Relaxed point defects in BaCa3Te4O16 (P2)

Each is one defect in a periodic cell, named by the atoms that it adds and removes. Nearby atoms may have rearranged, and its site needn't be the most stable one. Unless it was free, the lattice is the bulk crystal's, which may come from another functional.

One O vacancy (Ba4Ca12O63Te16), relaxed in r2SCAN:
95
Lattice="-10.8442 0 0 15.9686 0 10.0335 0 12.9879 0" pbc="T T T"
Te -0.037 0.763 0.013
Ba -10.787 4.32 0.031
Ba -5.429 4.324 0.03
Te -2.716 7.559 0.021
Ca -2.728 10.802 0.005
O -9.365 8.849 0.605
O -4.268 2.037 0.697
O 1.154 1.979 0.736
O -3.892 8.823 0.678
O -9.117 6.13 0.865
O -3.773 6.09 0.882
O -4.425 12.31 0.903
O 0.983 12.264 0.925
O -7.02 7.41 1.517
O -1.151 0.424 1.605
O -6.556 0.484 1.583
O -1.681 7.131 1.654
O -1.253 10.631 1.824
O -6.668 10.716 1.812
O -1.622 4.329 2.095
Te 2.871 5.591 2.435
Ca -2.811 2.16 2.504
Te -2.833 5.682 2.525
Ca -0.004 8.637 2.517
Te -0.125 11.914 2.51
Te -5.519 11.983 2.5
Ca 2.521 1.851 2.612
Ca -5.495 8.741 2.552
O 1.774 4.089 2.863
O -4.089 4.367 2.946
O -4.364 10.729 3.202
O 1.04 10.663 3.212
O 0.919 0.408 3.427
O -4.483 0.482 3.402
O 1.619 6.93 3.369
O -3.915 7.154 3.394
O -1.844 6.071 4.15
O -1.203 12.274 4.111
O 4.207 12.33 4.082
O 3.733 6.053 4.242
O -1.343 2.009 4.303
O 4.127 2.066 4.294
O -1.678 8.818 4.332
O 3.743 8.778 4.385
Ba -0.073 4.31 4.792
Te -0.174 0.765 5.018
Te 5.269 0.789 5.005
Te 2.617 7.445 5.019
Te -2.852 7.569 5.018
Ca 2.538 10.73 5.016
Ca 7.964 10.808 5.025
Ba 5.337 4.289 5.24
O 1.367 8.686 5.613
O 1.039 2.01 5.664
O 6.498 1.986 5.7
O 6.811 8.829 5.678
O 1.558 5.97 5.925
O 6.97 6.111 5.897
O 0.858 12.29 5.931
O 6.257 12.288 5.91
O 4.154 0.51 6.601
O 9.578 0.486 6.616
O 9.06 7.166 6.627
O 3.599 7.111 6.72
O 4.017 10.713 6.83
O 9.47 10.712 6.821
O 9.158 4.369 6.965
O 3.668 4.293 7.166
Ca 7.955 2.201 7.49
Te 7.972 5.693 7.515
Ca 5.207 8.711 7.546
Ca 10.614 8.71 7.517
Te 5.165 11.988 7.514
Te 10.612 11.974 7.525
Ca 2.451 2.182 7.569
Te 2.476 5.655 7.59
O 6.783 4.324 7.974
O 12.142 4.319 8.129
O 6.321 10.72 8.19
O 11.764 10.705 8.211
O 6.197 0.48 8.444
O 11.635 0.49 8.435
O 6.802 7.109 8.381
O 12.198 7.127 8.428
O 8.926 6.104 9.143
O 4.064 12.297 9.111
O 9.505 12.316 9.109
O 14.289 6.071 9.22
O 8.907 8.883 9.192
O 14.752 2.027 9.389
O 9.346 2.055 9.351
O 14.418 8.814 9.363
Te 10.525 0.792 10.026
Te 7.838 7.609 10.015
Ca 7.806 10.815 9.998
